Relaxed structures: Pm-3m FeNi3(111) on P-6m2 TaN(11-20)

2 cells of FeNi3(111) on 3 of TaN(11-20), with [10-1] along [1-100]; the film is strained by +2.4% and +0.7% in the plane and −1.7% along its normal. The learned potential PET-MAD placed the film on the substrate, for up to three pairs of terminations. DFT then relaxed up to 6 Å on each side of the interface, with the rest of the substrate held and the rest of the film rigid, and the same atoms of each slab alone.

The interface (12 Fe, 24 N, 36 Ni and 24 Ta atoms), relaxed in r2SCAN+rVV10:
96
Lattice="0 5.0758 0 -8.6423 0 0 0 0 35.84" pbc="T T F"
Ta -8.638 2.41 6.811
Ta -5.757 2.41 6.811
Ta -2.876 2.41 6.811
N -7.197 0.935 6.855
N -4.316 0.935 6.855
N -1.435 0.935 6.855
Ta -8.637 0.008 8.136
Ta -5.756 0.008 8.136
Ta -2.876 0.008 8.136
N -7.2 3.382 8.159
N -4.32 3.382 8.159
N -1.439 3.382 8.159
N -7.203 0.844 9.668
N -4.322 0.844 9.668
N -1.441 0.844 9.668
Ta -8.64 2.537 9.652
Ta -5.759 2.537 9.652
Ta -2.878 2.537 9.652
Ta -8.641 0 11.104
Ta -5.76 0 11.104
Ta -2.879 0 11.104
N -7.203 3.395 11.109
N -4.322 3.395 11.109
N -1.441 3.395 11.109
N -7.199 0.849 12.569
N -4.318 0.849 12.577
N -1.443 0.852 12.575
Ta -5.759 2.537 12.583
Ta -2.88 2.541 12.59
Ta 0 2.54 12.581
Ta -8.641 0.003 14.025
Ta -2.88 0.008 14.047
N -7.198 3.371 14.034
N -4.321 3.375 14.047
N -1.442 3.384 14.043
Ta -5.758 5.072 14.032
N -7.191 0.849 15.491
N -4.321 0.865 15.538
N -1.438 0.889 15.515
Ta -5.755 2.534 15.544
Ta 0 2.556 15.535
Ta -2.881 2.565 15.574
N -7.217 3.424 16.803
N -1.42 3.525 16.833
N -4.319 3.487 16.855
Ta -8.625 5.04 16.909
Ta -5.771 4.982 16.934
Ta -2.852 5.052 16.962
Ni -7.478 2.392 18.419
Ni -3.248 2.302 18.943
Fe -1.145 3.478 18.946
Ni -1.09 0.985 18.986
Fe -5.388 1.126 19.144
Ni -5.323 3.609 19.097
Ni -7.478 4.972 19.121
Ni -3.289 4.914 19.279
Ni -0.344 2.338 20.965
Fe -6.844 3.569 20.984
Ni -0.365 4.856 21.022
Ni -6.854 1.104 21.087
Fe -2.496 1.129 21.059
Ni -4.655 2.345 21.099
Ni -2.506 3.591 21.065
Ni -4.724 4.855 21.149
Fe -8.312 1.072 23.044
Ni -8.298 3.605 23.038
Ni -3.975 1.073 23.077
Ni -1.799 2.349 23.065
Ni -6.14 2.351 23.072
Fe -3.97 3.608 23.089
Ni -6.161 4.884 23.075
Ni -1.816 4.88 23.054
Fe -5.443 1.075 25.07
Ni -1.122 1.075 25.07
Ni -7.604 2.344 25.07
Ni -3.283 2.344 25.07
Ni -5.443 3.613 25.07
Fe -1.122 3.613 25.07
Ni -7.604 4.882 25.07
Ni -3.283 4.882 25.07
Ni -6.884 1.075 27.059
Fe -2.562 1.075 27.059
Ni -4.723 2.344 27.059
Ni -0.402 2.344 27.059
Fe -6.884 3.613 27.059
Ni -2.562 3.613 27.059
Ni -4.723 4.882 27.059
Ni -0.402 4.882 27.059
Fe -8.324 1.075 29.048
Ni -4.003 1.075 29.048
Ni -6.163 2.344 29.048
Ni -1.842 2.344 29.048
Ni -8.324 3.613 29.048
Fe -4.003 3.613 29.048
Ni -6.163 4.882 29.048
Ni -1.842 4.882 29.048

The strained slab of Pm-3m FeNi3(111) alone (12 Fe and 36 Ni atoms), relaxed in r2SCAN+rVV10:
48
Lattice="0 5.0758 0 -8.6423 0 0 0 0 23.04" pbc="T T F"
Fe -5.38 1.078 6.526
Ni -1.064 1.078 6.546
Ni -3.213 2.335 6.546
Ni -7.534 2.358 6.546
Ni -5.385 3.615 6.546
Fe -1.059 3.616 6.526
Ni -7.534 4.873 6.546
Ni -3.213 4.896 6.546
Ni -6.821 1.078 8.513
Fe -2.499 1.078 8.476
Ni -4.662 2.344 8.514
Ni -0.341 2.349 8.514
Fe -6.82 3.616 8.476
Ni -2.5 3.616 8.513
Ni -4.662 4.887 8.514
Ni -0.341 4.882 8.514
Fe -8.271 1.078 10.512
Ni -3.948 1.078 10.51
Ni -6.111 2.348 10.51
Ni -1.79 2.346 10.51
Ni -8.269 3.615 10.51
Fe -3.95 3.615 10.512
Ni -6.111 4.883 10.51
Ni -1.79 4.886 10.51
Fe -5.398 1.078 12.514
Ni -1.077 1.078 12.514
Ni -7.559 2.347 12.514
Ni -3.238 2.347 12.514
Ni -5.398 3.615 12.514
Fe -1.077 3.615 12.514
Ni -7.559 4.885 12.514
Ni -3.238 4.885 12.514
Ni -6.839 1.078 14.504
Fe -2.517 1.078 14.504
Ni -4.678 2.347 14.504
Ni -0.357 2.347 14.504
Fe -6.839 3.615 14.504
Ni -2.517 3.615 14.504
Ni -4.678 4.885 14.504
Ni -0.357 4.885 14.504
Fe -8.279 1.078 16.493
Ni -3.958 1.078 16.493
Ni -6.118 2.347 16.493
Ni -1.797 2.347 16.493
Ni -8.279 3.615 16.493
Fe -3.958 3.615 16.493
Ni -6.118 4.885 16.493
Ni -1.797 4.885 16.493
